Relaxed structures from a DFT study of Ta at the coincidence interface of Cu(111) with Ti-terminated TiN(111)

They can include metastable forms and reference structures, such as a clean host or a free molecule. Learned potentials proposed many of the starting structures, and made any amorphous part.

A periodic cell (Cu83N27TaTi36), relaxed in r2SCAN with the first 30 atoms held:
147
Lattice="7.5849 4.3791 0 -7.5849 4.3791 0 0 0 24.2582" pbc="T T T"
N 0.834 1.48 19.421
N -1.695 2.94 19.379
N 3.362 2.94 19.379
N -4.223 4.399 19.422
N 0.834 4.399 19.422
N 5.89 4.399 19.422
N -1.695 5.859 19.421
N 3.362 5.859 19.421
N 0.834 7.319 19.379
Ti -2.522 1.507 20.564
Ti 2.535 1.507 20.564
Ti -0.041 2.94 20.564
Ti 5.016 2.94 20.564
Ti -2.522 4.372 20.564
Ti 2.535 4.372 20.564
Ti 0.006 5.886 20.564
Ti 2.488 7.319 20.564
Ti 0.006 8.751 20.564
Cu -0.501 0.865 22.843
Cu -4.088 2.943 22.843
Cu -1.695 2.94 22.771
Cu 0.969 2.943 22.843
Cu 3.362 2.94 22.771
Cu -5.552 5.01 22.843
Cu -0.495 5.01 22.843
Cu 4.561 5.01 22.843
Cu -3.029 5.244 22.843
Cu 2.027 5.244 22.843
Cu -1.56 7.322 22.843
Cu 0.834 7.319 22.771
Cu -2.93 2.189 0.643
Cu -0.418 2.242 0.643
Cu 2.125 2.188 0.645
Cu -6.776 4.392 0.648
Cu -4.218 4.401 0.648
Cu -1.72 4.391 0.644
Cu 0.84 4.401 0.648
Cu 3.336 4.393 0.646
Cu 5.895 4.399 0.648
Cu -2.944 6.62 0.646
Cu -0.403 6.568 0.646
Cu 2.111 6.62 0.647
Cu -1.68 1.48 2.7
Cu 0.84 1.483 2.694
Cu -5.48 3.677 2.705
Cu -2.955 3.667 2.701
Cu -0.422 3.677 2.701
Cu 2.105 3.667 2.705
Cu 4.633 3.675 2.704
Cu -4.209 5.863 2.703
Cu -1.684 5.856 2.693
Cu 0.85 5.861 2.705
Cu 3.375 5.863 2.694
Cu -0.425 8.045 2.705
Cu -1.681 2.943 4.741
Cu -0.417 0.749 4.758
Cu -4.212 2.946 4.759
Cu 0.85 2.945 4.755
Cu 3.376 2.944 4.768
Cu -5.482 5.141 4.752
Cu -2.948 5.134 4.754
Cu -0.412 5.134 4.757
Cu 2.125 5.138 4.752
Cu 4.642 5.13 4.755
Cu -1.683 7.309 4.752
Cu 0.848 7.323 4.764
Cu -2.939 2.216 6.794
Cu -0.411 2.213 6.792
Cu 2.109 2.227 6.83
Cu -6.735 4.408 6.824
Cu -4.228 4.42 6.799
Cu -1.674 4.404 6.792
Cu 0.88 4.417 6.796
Cu 3.397 4.406 6.831
Cu 5.91 4.374 6.798
Cu -2.944 6.58 6.831
Cu -0.411 6.588 6.824
Cu 2.124 6.594 6.824
Cu -1.682 1.446 8.808
Cu -2.962 3.706 8.811
Cu -0.366 3.682 8.806
Cu 0.839 1.499 8.887
Cu 4.662 3.624 8.895
Cu -5.476 3.661 8.883
Cu 2.157 3.71 8.898
Cu -1.669 5.84 8.889
Cu -4.246 5.879 8.895
Cu 0.858 5.882 8.882
Cu 3.41 5.878 8.89
Cu -0.39 8.047 8.884
Cu -0.443 0.767 10.943
Cu -0.377 5.086 10.94
Ta -1.669 2.945 10.951
Cu -4.164 2.988 10.953
Cu 1.006 2.961 10.973
Cu 4.599 4.996 10.963
Cu -5.545 5.055 10.957
Cu -3.011 5.259 10.965
Cu 2.111 5.257 10.963
Cu -1.554 7.286 10.969
Cu 3.386 2.944 11.058
Cu 0.859 7.323 11.078
Ti -2.524 1.51 13.273
Ti 2.539 1.509 13.269
Ti -0.042 2.931 13.276
Ti 5.013 2.938 13.27
Ti -2.516 4.368 13.272
Ti 2.535 4.363 13.269
Ti 0.002 5.882 13.266
Ti 2.494 7.311 13.267
Ti 0.007 8.751 13.266
N -0.85 1.468 14.437
N -3.389 2.939 14.437
N 1.675 2.936 14.432
N -5.903 4.404 14.421
N -0.846 4.404 14.436
N 4.206 4.399 14.429
N 1.68 5.848 14.423
N -3.379 5.855 14.429
N -0.861 7.317 14.424
Ti 0.838 1.478 15.647
Ti -4.224 4.401 15.646
Ti 0.837 4.397 15.646
Ti 5.889 4.394 15.647
Ti -1.697 5.86 15.647
Ti 3.36 5.854 15.647
Ti 0.834 7.317 15.649
Ti -1.694 2.938 15.664
Ti 3.363 2.938 15.655
N -0.009 0.019 16.915
N -2.538 1.477 16.919
N 2.519 1.478 16.92
N -5.066 2.938 16.915
N -0.007 2.938 16.92
N 5.048 2.938 16.921
N -2.538 4.4 16.919
N 2.519 4.398 16.92
N -0.008 5.858 16.915
Ti -0.85 1.475 18.188
Ti -3.386 2.939 18.187
Ti 1.671 2.939 18.188
Ti -5.906 4.402 18.187
Ti -0.849 4.403 18.188
Ti 4.207 4.403 18.188
Ti -3.378 5.853 18.188
Ti 1.678 5.854 18.188
Ti -0.857 7.318 18.187

A periodic cell (Cu83N27TaTi36), relaxed in r2SCAN with the first 30 atoms held:
147
Lattice="7.5849 4.3791 0 -7.5849 4.3791 0 0 0 24.2582" pbc="T T T"
N 0.834 1.48 19.421
N -1.695 2.94 19.379
N 3.362 2.94 19.379
N -4.223 4.399 19.422
N 0.834 4.399 19.422
N 5.89 4.399 19.422
N -1.695 5.859 19.421
N 3.362 5.859 19.421
N 0.834 7.319 19.379
Ti -2.522 1.507 20.564
Ti 2.535 1.507 20.564
Ti -0.041 2.94 20.564
Ti 5.016 2.94 20.564
Ti -2.522 4.372 20.564
Ti 2.535 4.372 20.564
Ti 0.006 5.886 20.564
Ti 2.488 7.319 20.564
Ti 0.006 8.751 20.564
Cu -0.501 0.865 22.843
Cu -4.088 2.943 22.843
Cu -1.695 2.94 22.771
Cu 0.969 2.943 22.843
Cu 3.362 2.94 22.771
Cu -5.552 5.01 22.843
Cu -0.495 5.01 22.843
Cu 4.561 5.01 22.843
Cu -3.029 5.244 22.843
Cu 2.027 5.244 22.843
Cu -1.56 7.322 22.843
Cu 0.834 7.319 22.771
Cu -2.957 2.191 0.648
Cu -0.441 2.246 0.646
Cu 2.098 2.192 0.646
Cu -6.802 4.396 0.645
Cu -1.745 4.396 0.644
Cu 0.814 4.404 0.649
Cu 3.312 4.397 0.645
Cu -2.971 6.624 0.647
Cu -0.429 6.572 0.65
Cu 2.085 6.625 0.646
Cu -4.242 4.405 0.653
Cu 5.87 4.404 0.651
Cu -1.724 1.49 2.703
Cu 0.797 1.487 2.699
Cu -5.528 3.683 2.707
Cu -3.001 3.673 2.708
Cu -0.471 3.684 2.704
Cu 2.058 3.675 2.704
Cu 4.587 3.684 2.706
Cu -4.258 5.871 2.703
Cu -1.734 5.867 2.699
Cu 0.802 5.866 2.704
Cu 3.324 5.869 2.7
Cu -0.473 8.053 2.707
Cu -0.483 0.762 4.761
Cu -4.281 2.953 4.771
Cu -1.751 2.956 4.758
Cu 0.779 2.954 4.752
Cu 3.309 2.956 4.76
Cu -5.539 5.142 4.762
Cu -3.023 5.146 4.755
Cu -0.487 5.146 4.759
Cu 2.047 5.144 4.759
Cu 4.579 5.15 4.755
Cu -1.751 7.332 4.768
Cu 0.776 7.324 4.755
Cu -3.025 2.239 6.825
Cu -0.502 2.228 6.805
Cu 2.028 2.231 6.807
Cu -6.813 4.399 6.798
Cu -4.297 4.42 6.843
Cu -1.776 4.43 6.796
Cu 0.764 4.421 6.808
Cu 3.313 4.428 6.8
Cu 5.827 4.424 6.83
Cu -3.041 6.608 6.826
Cu -0.505 6.606 6.832
Cu 2.02 6.595 6.826
Cu 0.737 1.46 8.832
Cu -0.543 3.693 8.834
Cu 2.061 3.73 8.835
Cu -1.794 1.526 8.897
Cu -5.567 3.641 8.888
Cu -3.024 3.725 8.891
Cu 4.561 3.684 8.882
Cu -4.356 5.896 8.91
Cu -1.812 5.891 8.877
Cu 0.713 5.866 8.913
Cu 3.29 5.89 8.868
Cu -0.489 8.076 8.879
Cu -4.181 2.98 10.944
Cu -1.68 7.355 10.94
Cu -0.622 0.819 10.969
Ta 0.837 2.988 10.955
Cu 3.358 2.99 11.042
Cu -5.648 4.995 10.965
Cu -0.677 5.114 10.964
Cu 4.466 5.088 10.964
Cu -3.152 5.252 10.994
Cu 2.002 5.32 10.972
Cu -1.792 2.964 11.079
Cu 0.73 7.325 11.06
Ti -2.503 1.494 13.263
Ti 2.528 1.524 13.25
Ti -5.078 2.933 13.258
Ti 5.033 2.931 13.258
Ti -7.557 4.382 13.26
Ti -2.503 4.377 13.266
Ti 2.523 4.353 13.26
Ti 0.033 5.863 13.254
Ti -0.031 2.93 13.367
N -0.846 1.443 14.447
N -3.378 2.935 14.415
N -5.889 4.406 14.413
N -0.844 4.423 14.445
N 4.22 4.399 14.415
N 1.695 5.846 14.419
N -3.364 5.85 14.417
N -0.847 7.312 14.407
N 1.684 2.935 14.477
Ti -4.214 4.399 15.632
Ti 5.899 4.392 15.643
Ti -1.685 5.859 15.643
Ti 3.371 5.854 15.635
Ti 0.845 7.315 15.641
Ti 0.843 1.463 15.66
Ti -1.695 2.936 15.663
Ti 3.377 2.935 15.653
Ti 0.843 4.409 15.66
N -0.005 0.013 16.92
N -2.532 1.475 16.917
N 2.528 1.476 16.918
N -5.059 2.938 16.911
N -0.005 2.937 16.924
N 5.051 2.937 16.919
N -2.533 4.399 16.917
N 2.528 4.398 16.919
N -0.004 5.861 16.919
Ti -0.848 1.473 18.191
Ti -3.384 2.938 18.184
Ti 1.674 2.938 18.188
Ti -5.903 4.4 18.187
Ti -0.848 4.403 18.191
Ti 4.209 4.403 18.187
Ti -3.376 5.852 18.187
Ti 1.681 5.855 18.187
Ti -0.855 7.317 18.184

A periodic cell (Cu83N27TaTi36), relaxed in r2SCAN with the first 30 atoms held:
147
Lattice="7.5849 4.3791 0 -7.5849 4.3791 0 0 0 24.2582" pbc="T T T"
N 0.834 1.48 19.421
N -1.695 2.94 19.379
N 3.362 2.94 19.379
N -4.223 4.399 19.422
N 0.834 4.399 19.422
N 5.89 4.399 19.422
N -1.695 5.859 19.421
N 3.362 5.859 19.421
N 0.834 7.319 19.379
Ti -2.522 1.507 20.564
Ti 2.535 1.507 20.564
Ti -0.041 2.94 20.564
Ti 5.016 2.94 20.564
Ti -2.522 4.372 20.564
Ti 2.535 4.372 20.564
Ti 0.006 5.886 20.564
Ti 2.488 7.319 20.564
Ti 0.006 8.751 20.564
Cu -0.501 0.865 22.843
Cu -4.088 2.943 22.843
Cu -1.695 2.94 22.771
Cu 0.969 2.943 22.843
Cu 3.362 2.94 22.771
Cu -5.552 5.01 22.843
Cu -0.495 5.01 22.843
Cu 4.561 5.01 22.843
Cu -3.029 5.244 22.843
Cu 2.027 5.244 22.843
Cu -1.56 7.322 22.843
Cu 0.834 7.319 22.771
Cu -2.934 2.188 0.649
Cu -0.421 2.241 0.648
Cu 2.123 2.188 0.647
Cu -6.779 4.391 0.648
Cu -4.222 4.402 0.65
Cu 3.335 4.391 0.649
Cu -0.405 6.568 0.649
Cu 2.109 6.62 0.648
Cu -1.722 4.391 0.65
Cu 0.836 4.397 0.651
Cu 5.895 4.402 0.65
Cu -2.949 6.619 0.65
Cu -1.686 1.484 2.711
Cu 0.838 1.479 2.694
Cu -5.487 3.672 2.71
Cu -2.967 3.67 2.703
Cu -0.431 3.675 2.711
Cu 2.1 3.665 2.711
Cu 4.636 3.68 2.703
Cu -4.214 5.862 2.711
Cu -1.691 5.858 2.705
Cu 0.843 5.852 2.702
Cu 3.366 5.859 2.705
Cu -0.429 8.044 2.712
Cu -0.424 0.753 4.757
Cu -4.223 2.942 4.774
Cu 0.84 2.94 4.756
Cu -1.707 2.954 4.753
Cu 3.387 2.953 4.751
Cu -5.481 5.13 4.755
Cu -2.958 5.135 4.773
Cu -0.424 5.126 4.773
Cu 2.107 5.123 4.774
Cu 4.638 5.137 4.774
Cu -1.683 7.323 4.774
Cu 0.84 7.299 4.752
Cu -2.965 2.227 6.833
Cu -0.448 2.227 6.792
Cu 2.133 2.229 6.79
Cu -6.741 4.369 6.792
Cu -4.227 4.408 6.843
Cu -1.697 4.409 6.83
Cu 0.844 4.388 6.842
Cu 3.391 4.408 6.833
Cu 5.911 4.41 6.845
Cu -2.938 6.597 6.83
Cu -0.422 6.579 6.83
Cu 2.103 6.57 6.832
Cu -1.759 1.494 8.913
Ta 0.844 1.482 8.921
Cu -5.448 3.599 8.911
Cu 4.645 3.645 8.907
Cu -2.932 3.693 8.908
Cu -0.447 3.697 8.901
Cu 2.151 3.732 8.912
Cu -4.18 5.87 8.903
Cu -1.685 5.862 8.904
Cu 0.817 5.867 8.907
Cu 3.373 5.86 8.899
Cu -0.429 8.017 8.904
Cu -0.544 0.838 11.02
Cu -4.055 2.917 10.992
Cu 0.979 3.01 11.02
Cu -5.48 4.974 11.015
Cu -0.483 5.044 10.982
Cu 4.541 5.003 10.988
Cu -2.987 5.231 10.985
Cu 2.05 5.279 10.99
Cu -1.577 7.309 10.987
Cu -1.658 2.948 11.065
Cu 3.363 2.913 11.065
Cu 0.824 7.339 11.066
Ti -2.52 1.507 13.27
Ti 2.534 1.515 13.273
Ti -0.046 2.929 13.274
Ti 5.015 2.941 13.267
Ti -2.523 4.363 13.267
Ti 2.538 4.367 13.27
Ti 0.014 5.884 13.267
Ti 2.488 7.314 13.271
Ti 0.017 8.744 13.274
N -0.846 1.463 14.433
N -3.391 2.937 14.426
N 1.663 2.94 14.433
N -5.898 4.408 14.432
N -0.846 4.405 14.423
N 4.212 4.407 14.425
N -3.375 5.848 14.423
N 1.683 5.846 14.426
N -0.86 7.316 14.424
Ti 0.835 1.478 15.648
Ti -4.22 4.397 15.643
Ti 0.834 4.399 15.643
Ti 5.891 4.396 15.643
Ti -1.693 5.857 15.643
Ti 3.363 5.857 15.645
Ti -1.695 2.939 15.651
Ti 3.364 2.939 15.651
Ti 0.835 7.316 15.651
N -0.009 0.018 16.918
N -2.537 1.478 16.917
N 2.52 1.479 16.917
N -5.065 2.939 16.917
N -0.009 2.939 16.918
N 5.048 2.938 16.916
N -2.536 4.398 16.916
N 2.519 4.398 16.917
N -0.009 5.858 16.916
Ti -0.85 1.474 18.187
Ti -3.386 2.939 18.187
Ti 1.671 2.939 18.187
Ti -5.906 4.403 18.187
Ti -0.849 4.403 18.187
Ti 4.207 4.403 18.187
Ti -3.378 5.853 18.187
Ti 1.679 5.854 18.187
Ti -0.858 7.318 18.187

A periodic cell (Cu83N27TaTi36), relaxed in r2SCAN with the first 30 atoms held:
147
Lattice="7.5849 4.3791 0 -7.5849 4.3791 0 0 0 24.2582" pbc="T T T"
N 0.834 1.48 19.421
N -1.695 2.94 19.379
N 3.362 2.94 19.379
N -4.223 4.399 19.422
N 0.834 4.399 19.422
N 5.89 4.399 19.422
N -1.695 5.859 19.421
N 3.362 5.859 19.421
N 0.834 7.319 19.379
Ti -2.522 1.507 20.564
Ti 2.535 1.507 20.564
Ti -0.041 2.94 20.564
Ti 5.016 2.94 20.564
Ti -2.522 4.372 20.564
Ti 2.535 4.372 20.564
Ti 0.006 5.886 20.564
Ti 2.488 7.319 20.564
Ti 0.006 8.751 20.564
Cu -0.501 0.865 22.843
Cu -4.088 2.943 22.843
Cu -1.695 2.94 22.771
Cu 0.969 2.943 22.843
Cu 3.362 2.94 22.771
Cu -5.552 5.01 22.843
Cu -0.495 5.01 22.843
Cu 4.561 5.01 22.843
Cu -3.029 5.244 22.843
Cu 2.027 5.244 22.843
Cu -1.56 7.322 22.843
Cu 0.834 7.319 22.771
Cu -2.948 2.189 0.646
Cu -0.435 2.24 0.647
Cu 2.104 2.188 0.646
Cu -6.795 4.392 0.646
Cu -1.739 4.392 0.647
Cu 3.318 4.393 0.647
Cu -2.964 6.62 0.647
Cu -0.422 6.564 0.645
Cu 2.093 6.619 0.648
Cu -4.235 4.4 0.652
Cu 0.822 4.4 0.651
Cu 5.877 4.401 0.652
Cu -1.715 1.48 2.709
Cu 0.807 1.477 2.701
Cu -5.516 3.676 2.709
Cu -2.99 3.668 2.71
Cu -0.459 3.675 2.699
Cu 2.068 3.668 2.708
Cu 4.597 3.675 2.708
Cu -4.25 5.866 2.702
Cu -1.724 5.859 2.701
Cu 0.813 5.86 2.708
Cu 3.343 5.864 2.694
Cu -0.461 8.037 2.699
Cu -0.467 0.732 4.749
Cu 2.077 5.141 4.749
Cu -4.259 2.946 4.771
Cu -1.733 2.942 4.756
Cu 0.794 2.941 4.754
Cu 3.319 2.947 4.769
Cu -5.528 5.135 4.77
Cu -3.012 5.141 4.752
Cu -0.47 5.131 4.753
Cu 4.593 5.136 4.768
Cu -1.736 7.316 4.767
Cu 0.795 7.314 4.765
Cu -3.007 2.225 6.833
Cu -0.481 2.177 6.792
Cu 2.033 2.226 6.832
Cu -6.797 4.384 6.822
Cu -4.286 4.415 6.835
Cu -1.764 4.412 6.795
Cu 0.81 4.421 6.793
Cu 3.33 4.412 6.827
Cu 5.839 4.388 6.829
Cu -3.027 6.594 6.826
Cu -0.489 6.587 6.827
Cu 2.055 6.597 6.825
Cu -1.822 1.449 8.897
Cu 0.8 1.42 8.893
Cu -5.541 3.645 8.909
Cu -3.05 3.694 8.902
Ta -0.471 3.65 8.93
Cu 2.109 3.69 8.909
Cu 4.571 3.651 8.901
Cu -4.318 5.872 8.905
Cu -1.792 5.9 8.893
Cu 0.753 5.924 8.899
Cu 3.283 5.855 8.896
Cu -0.473 8.078 8.897
Cu -0.571 0.869 10.978
Cu -4.179 2.909 10.965
Cu 0.94 2.887 11.008
Cu -5.622 4.991 11.003
Cu 4.46 5.037 10.991
Cu -0.659 5.105 11.035
Cu -3.119 5.214 10.979
Cu 1.909 5.202 10.979
Cu -1.653 7.362 10.958
Cu -1.782 2.942 11.099
Cu 3.326 2.936 11.072
Cu 0.756 7.309 11.074
Ti -2.516 1.494 13.283
Ti 2.544 1.505 13.277
Ti -0.041 2.939 13.265
Ti 5.023 2.931 13.264
Ti -7.565 4.371 13.264
Ti -2.509 4.372 13.265
Ti 2.549 4.37 13.267
Ti 0.029 5.883 13.296
Ti 2.494 7.314 13.265
N -0.839 1.467 14.426
N -3.383 2.936 14.426
N 1.673 2.938 14.428
N -5.894 4.406 14.425
N -0.839 4.407 14.431
N 4.218 4.402 14.429
N -3.366 5.846 14.428
N 1.697 5.847 14.435
N -0.853 7.316 14.425
Ti 0.839 1.476 15.644
Ti -4.217 4.398 15.644
Ti 0.841 4.395 15.648
Ti 5.898 4.396 15.646
Ti -1.687 5.855 15.647
Ti 3.368 5.854 15.648
Ti -1.686 2.94 15.651
Ti 3.372 2.939 15.652
Ti 0.843 7.321 15.654
N -0.005 0.019 16.917
N -2.532 1.478 16.918
N 2.523 1.478 16.917
N -5.061 2.939 16.917
N -0.005 2.938 16.917
N 5.051 2.938 16.918
N -2.534 4.398 16.918
N 2.524 4.397 16.918
N -0.004 5.858 16.919
Ti -0.848 1.475 18.187
Ti -3.383 2.939 18.186
Ti 1.673 2.939 18.186
Ti -5.905 4.403 18.187
Ti -0.848 4.403 18.188
Ti 4.208 4.402 18.188
Ti -3.376 5.854 18.188
Ti 1.68 5.854 18.188
Ti -0.856 7.318 18.187

A periodic cell (Cu84N27TaTi36), relaxed in r2SCAN with the first 30 atoms held:
148
Lattice="7.5849 4.3791 0 -7.5849 4.3791 0 0 0 24.2582" pbc="T T T"
N 0.834 1.48 19.421
N -1.695 2.94 19.379
N 3.362 2.94 19.379
N -4.223 4.399 19.422
N 0.834 4.399 19.422
N 5.89 4.399 19.422
N -1.695 5.859 19.421
N 3.362 5.859 19.421
N 0.834 7.319 19.379
Ti -2.522 1.507 20.564
Ti 2.535 1.507 20.564
Ti -0.041 2.94 20.564
Ti 5.016 2.94 20.564
Ti -2.522 4.372 20.564
Ti 2.535 4.372 20.564
Ti 0.006 5.886 20.564
Ti 2.488 7.319 20.564
Ti 0.006 8.751 20.564
Cu -0.501 0.865 22.843
Cu -4.088 2.943 22.843
Cu -1.695 2.94 22.771
Cu 0.969 2.943 22.843
Cu 3.362 2.94 22.771
Cu -5.552 5.01 22.843
Cu -0.495 5.01 22.843
Cu 4.561 5.01 22.843
Cu -3.029 5.244 22.843
Cu 2.027 5.244 22.843
Cu -1.56 7.322 22.843
Cu 0.834 7.319 22.771
Cu -2.934 2.187 0.633
Cu -0.419 2.241 0.626
Cu 2.126 2.186 0.626
Cu -6.779 4.388 0.626
Cu -4.221 4.399 0.633
Cu -1.726 4.391 0.634
Cu 0.838 4.396 0.633
Cu 3.337 4.391 0.634
Cu 5.896 4.4 0.632
Cu -2.944 6.622 0.633
Cu -0.403 6.561 0.633
Cu 2.11 6.616 0.633
Cu -1.685 1.481 2.673
Cu 0.84 1.477 2.655
Cu -5.484 3.669 2.673
Cu -2.969 3.668 2.68
Cu -0.431 3.671 2.671
Cu 2.104 3.663 2.673
Cu 4.642 3.681 2.678
Cu 0.847 5.844 2.678
Cu -4.209 5.862 2.67
Cu -1.688 5.856 2.679
Cu 3.369 5.856 2.681
Cu -0.425 8.038 2.671
Cu -0.423 0.744 4.698
Cu -4.226 2.935 4.739
Cu -1.715 2.949 4.697
Cu 0.84 2.939 4.698
Cu 3.395 2.957 4.697
Cu -5.474 5.126 4.697
Cu -2.959 5.136 4.731
Cu -0.425 5.114 4.729
Cu 2.113 5.118 4.739
Cu 4.64 5.136 4.739
Cu -1.673 7.318 4.731
Cu 0.847 7.286 4.696
Cu -0.477 2.239 6.68
Cu 2.169 2.244 6.677
Cu -6.735 4.329 6.679
Cu -2.957 2.206 6.8
Cu -4.227 4.394 6.796
Cu -1.691 4.394 6.768
Cu 0.86 4.383 6.795
Cu 3.381 4.407 6.801
Cu 5.91 4.414 6.797
Cu -2.943 6.599 6.768
Cu -0.408 6.58 6.766
Cu 2.12 6.577 6.8
Cu 0.851 1.477 8.445
Cu -1.679 5.858 8.735
Cu -2.935 3.653 8.816
Cu -0.351 3.658 8.844
Cu 4.627 3.666 8.822
Cu -4.245 5.807 8.843
Cu 0.857 5.872 8.814
Cu -0.44 8.105 8.846
Cu -1.662 1.53 8.923
Cu 2.151 3.627 8.923
Cu -5.525 3.656 8.924
Cu 3.378 5.855 8.867
Cu -2.73 4.998 10.819
Cu -0.407 5.371 10.815
Cu -1.895 7.195 10.827
Ta 0.844 1.472 10.851
Cu -3.331 2.521 11.022
Cu 3.837 4.566 11.029
Cu 2.028 6.091 11.022
Cu 3.268 2.369 11.089
Cu -1.143 3.126 11.085
Cu 0.415 7.688 11.09
Cu 1.293 3.87 11.199
Cu -4.882 4.268 11.201
Cu 6.126 5.045 11.202
Ti 0.016 0.031 13.311
Ti -2.541 1.486 13.301
Ti 2.496 1.49 13.31
Ti -0.005 2.907 13.309
Ti 5.041 2.951 13.268
Ti -2.546 4.381 13.265
Ti 2.534 4.394 13.303
Ti 0.008 5.855 13.264
Ti 2.514 7.305 13.301
N -3.383 2.943 14.448
N -0.854 4.402 14.42
N 1.673 5.849 14.448
N -3.372 5.855 14.422
N -0.855 7.309 14.422
N -0.854 1.475 14.467
N 1.677 2.94 14.467
N -5.904 4.394 14.467
N 4.213 4.396 14.45
Ti -1.693 5.856 15.641
Ti 0.835 1.478 15.684
Ti -1.694 2.949 15.666
Ti 3.373 2.932 15.667
Ti -4.214 4.399 15.659
Ti 0.829 4.402 15.659
Ti 5.89 4.389 15.66
Ti 3.363 5.857 15.664
Ti 0.826 7.31 15.666
N -0.01 0.014 16.932
N -2.535 1.479 16.924
N 2.524 1.48 16.932
N -5.066 2.939 16.925
N -0.011 2.94 16.931
N 5.05 2.936 16.926
N -2.536 4.4 16.926
N 2.519 4.396 16.924
N -0.011 5.857 16.926
Ti -0.851 1.474 18.195
Ti -3.385 2.939 18.193
Ti 1.672 2.94 18.194
Ti -5.905 4.402 18.195
Ti -0.85 4.404 18.191
Ti 4.207 4.403 18.193
Ti -3.377 5.853 18.192
Ti 1.678 5.854 18.193
Ti -0.858 7.317 18.191

A periodic cell (Cu84N27TaTi36), relaxed in r2SCAN with the first 30 atoms held:
148
Lattice="7.5849 4.3791 0 -7.5849 4.3791 0 0 0 24.2582" pbc="T T T"
N 0.834 1.48 19.421
N -1.695 2.94 19.379
N 3.362 2.94 19.379
N -4.223 4.399 19.422
N 0.834 4.399 19.422
N 5.89 4.399 19.422
N -1.695 5.859 19.421
N 3.362 5.859 19.421
N 0.834 7.319 19.379
Ti -2.522 1.507 20.564
Ti 2.535 1.507 20.564
Ti -0.041 2.94 20.564
Ti 5.016 2.94 20.564
Ti -2.522 4.372 20.564
Ti 2.535 4.372 20.564
Ti 0.006 5.886 20.564
Ti 2.488 7.319 20.564
Ti 0.006 8.751 20.564
Cu -0.501 0.865 22.843
Cu -4.088 2.943 22.843
Cu -1.695 2.94 22.771
Cu 0.969 2.943 22.843
Cu 3.362 2.94 22.771
Cu -5.552 5.01 22.843
Cu -0.495 5.01 22.843
Cu 4.561 5.01 22.843
Cu -3.029 5.244 22.843
Cu 2.027 5.244 22.843
Cu -1.56 7.322 22.843
Cu 0.834 7.319 22.771
Cu -2.938 2.187 0.633
Cu -0.426 2.24 0.626
Cu 2.117 2.184 0.627
Cu -6.786 4.387 0.631
Cu -4.228 4.399 0.632
Cu -1.731 4.391 0.632
Cu 0.832 4.399 0.634
Cu 3.329 4.391 0.631
Cu 5.888 4.399 0.636
Cu -2.953 6.621 0.632
Cu -0.41 6.562 0.632
Cu 2.104 6.617 0.631
Cu -1.694 1.479 2.677
Cu 0.825 1.472 2.661
Cu -5.496 3.667 2.676
Cu -2.976 3.671 2.675
Cu -0.441 3.672 2.667
Cu 2.091 3.661 2.67
Cu 4.622 3.678 2.682
Cu -4.226 5.86 2.674
Cu -1.704 5.859 2.675
Cu 0.834 5.854 2.678
Cu 3.36 5.857 2.673
Cu -0.442 8.036 2.679
Cu -0.44 0.734 4.714
Cu -4.232 2.938 4.727
Cu -1.721 2.95 4.696
Cu 0.824 2.932 4.694
Cu 3.364 2.945 4.711
Cu -5.498 5.118 4.706
Cu -2.979 5.139 4.728
Cu -0.445 5.122 4.713
Cu 2.099 5.121 4.713
Cu 4.627 5.136 4.737
Cu -1.705 7.316 4.736
Cu 0.825 7.303 4.716
Cu -0.485 2.22 6.688
Cu 2.112 2.202 6.709
Cu 0.829 4.388 6.738
Cu -2.97 2.222 6.795
Cu -6.752 4.373 6.75
Cu -4.241 4.4 6.792
Cu -1.737 4.411 6.752
Cu 3.377 4.389 6.769
Cu 5.886 4.394 6.81
Cu -2.978 6.59 6.799
Cu -0.439 6.585 6.764
Cu 2.106 6.578 6.759
Cu 0.765 1.568 8.62
Cu -0.505 3.704 8.724
Cu 2.105 3.618 8.752
Cu 3.374 5.786 8.809
Cu -1.686 5.864 8.799
Cu 0.867 5.859 8.763
Cu -1.741 1.486 8.865
Cu -5.463 3.634 8.863
Cu 4.647 3.59 8.885
Cu -3.006 3.671 8.875
Cu -4.272 5.82 8.909
Cu -0.373 8.083 8.854
Cu 0.575 3.119 10.758
Cu 2.137 4.871 10.806
Cu -0.297 5.331 10.801
Ta 1.093 0.691 10.914
Cu -1.801 3.581 11.009
Cu 2.873 2.576 11.086
Cu -4.17 4.372 11.096
Cu -2.562 6.029 11.068
Cu 3.873 6.511 11.091
Cu 1.403 7.018 11.051
Cu -1.236 1.356 11.194
Cu 4.495 4.259 11.172
Cu -0.901 7.685 11.173
Ti -0.008 2.905 13.233
Ti -0.01 5.883 13.245
Ti 0.008 0.025 13.345
Ti -2.543 1.484 13.33
Ti 5.045 2.935 13.328
Ti -5.056 2.961 13.301
Ti -2.544 4.407 13.286
Ti 2.552 4.394 13.251
Ti -5.066 5.824 13.307
N 1.675 2.94 14.413
N -0.842 4.398 14.405
N 1.681 5.855 14.413
N -0.85 1.489 14.463
N -3.374 2.949 14.456
N -5.899 4.392 14.491
N 4.202 4.398 14.463
N -3.373 5.85 14.46
N -0.85 7.303 14.457
Ti 0.838 4.397 15.626
Ti 0.835 1.488 15.666
Ti -1.684 2.944 15.66
Ti 3.359 2.938 15.661
Ti -4.21 4.398 15.68
Ti 5.895 4.395 15.672
Ti -1.685 5.857 15.658
Ti 3.36 5.856 15.659
Ti 0.832 7.303 15.671
N -0.006 0.018 16.931
N -2.535 1.483 16.927
N 2.521 1.482 16.933
N -5.065 2.937 16.931
N -0.005 2.945 16.923
N 5.048 2.935 16.93
N -2.532 4.397 16.932
N 2.516 4.398 16.919
N -0.004 5.852 16.924
Ti -0.849 1.476 18.195
Ti -3.384 2.938 18.196
Ti 1.671 2.941 18.191
Ti -5.906 4.403 18.195
Ti -0.847 4.404 18.187
Ti 4.207 4.402 18.191
Ti -3.377 5.855 18.197
Ti 1.679 5.852 18.191
Ti -0.856 7.317 18.196
